Relaxed crystal structures

K3Ag (Fm-3m), relaxed in r2SCAN:
{"group": "Fm-3m", "cell": {"a": 8.924}, "sites": [["Ag", "4a", 0, 0, 0], ["K", "4b", 0.5, 0.5, 0.5], ["K", "8c", 0.25, 0.25, 0.25]]}

Ca2AgZn (Fm-3m), relaxed in r2SCAN:
{"group": "Fm-3m", "cell": {"a": 7.343}, "sites": [["Ag", "4a", 0, 0, 0], ["Zn", "4b", 0.5, 0.5, 0.5], ["Ca", "8c", 0.25, 0.25, 0.25]]}

Ca2AgGa (Fm-3m), relaxed in r2SCAN:
{"group": "Fm-3m", "cell": {"a": 7.335}, "sites": [["Ag", "4a", 0, 0, 0], ["Ga", "4b", 0.5, 0.5, 0.5], ["Ca", "8c", 0.25, 0.25, 0.25]]}

Ti2AgZn (I4/mmm), relaxed in r2SCAN:
{"group": "I4/mmm", "cell": {"a": 4.002, "c": 8.125}, "sites": [["Ti", "4d", 0, 0.5, 0.25], ["Ag", "2a", 0, 0, 0], ["Zn", "2b", 0, 0, 0.5]]}

Ti2AgZn (I4/mmm), no spin, relaxed in r2SCAN:
{"group": "I4/mmm", "cell": {"a": 3.951, "c": 8.206}, "sites": [["Ti", "4d", 0, 0.5, 0.25], ["Ag", "2a", 0, 0, 0], ["Zn", "2b", 0, 0, 0.5]]}

Li2CaAg (Fm-3m), relaxed in r2SCAN:
{"group": "Fm-3m", "cell": {"a": 6.976}, "sites": [["Ag", "4a", 0, 0, 0], ["Ca", "4b", 0.5, 0.5, 0.5], ["Li", "8c", 0.25, 0.25, 0.25]]}

LaMg2Ag (Fm-3m), relaxed in r2SCAN:
{"group": "Fm-3m", "cell": {"a": 7.245}, "sites": [["Ag", "4a", 0, 0, 0], ["La", "4b", 0.5, 0.5, 0.5], ["Mg", "8c", 0.25, 0.25, 0.25]]}

Mg2RuAg (Fm-3m), relaxed in r2SCAN:
{"group": "Fm-3m", "cell": {"a": 6.343}, "sites": [["Ag", "4a", 0, 0, 0], ["Ru", "4b", 0.5, 0.5, 0.5], ["Mg", "8c", 0.25, 0.25, 0.25]]}

LiSr2Ag (Fm-3m), relaxed in r2SCAN:
{"group": "Fm-3m", "cell": {"a": 8.05}, "sites": [["Ag", "4a", 0, 0, 0], ["Li", "4b", 0.5, 0.5, 0.5], ["Sr", "8c", 0.25, 0.25, 0.25]]}
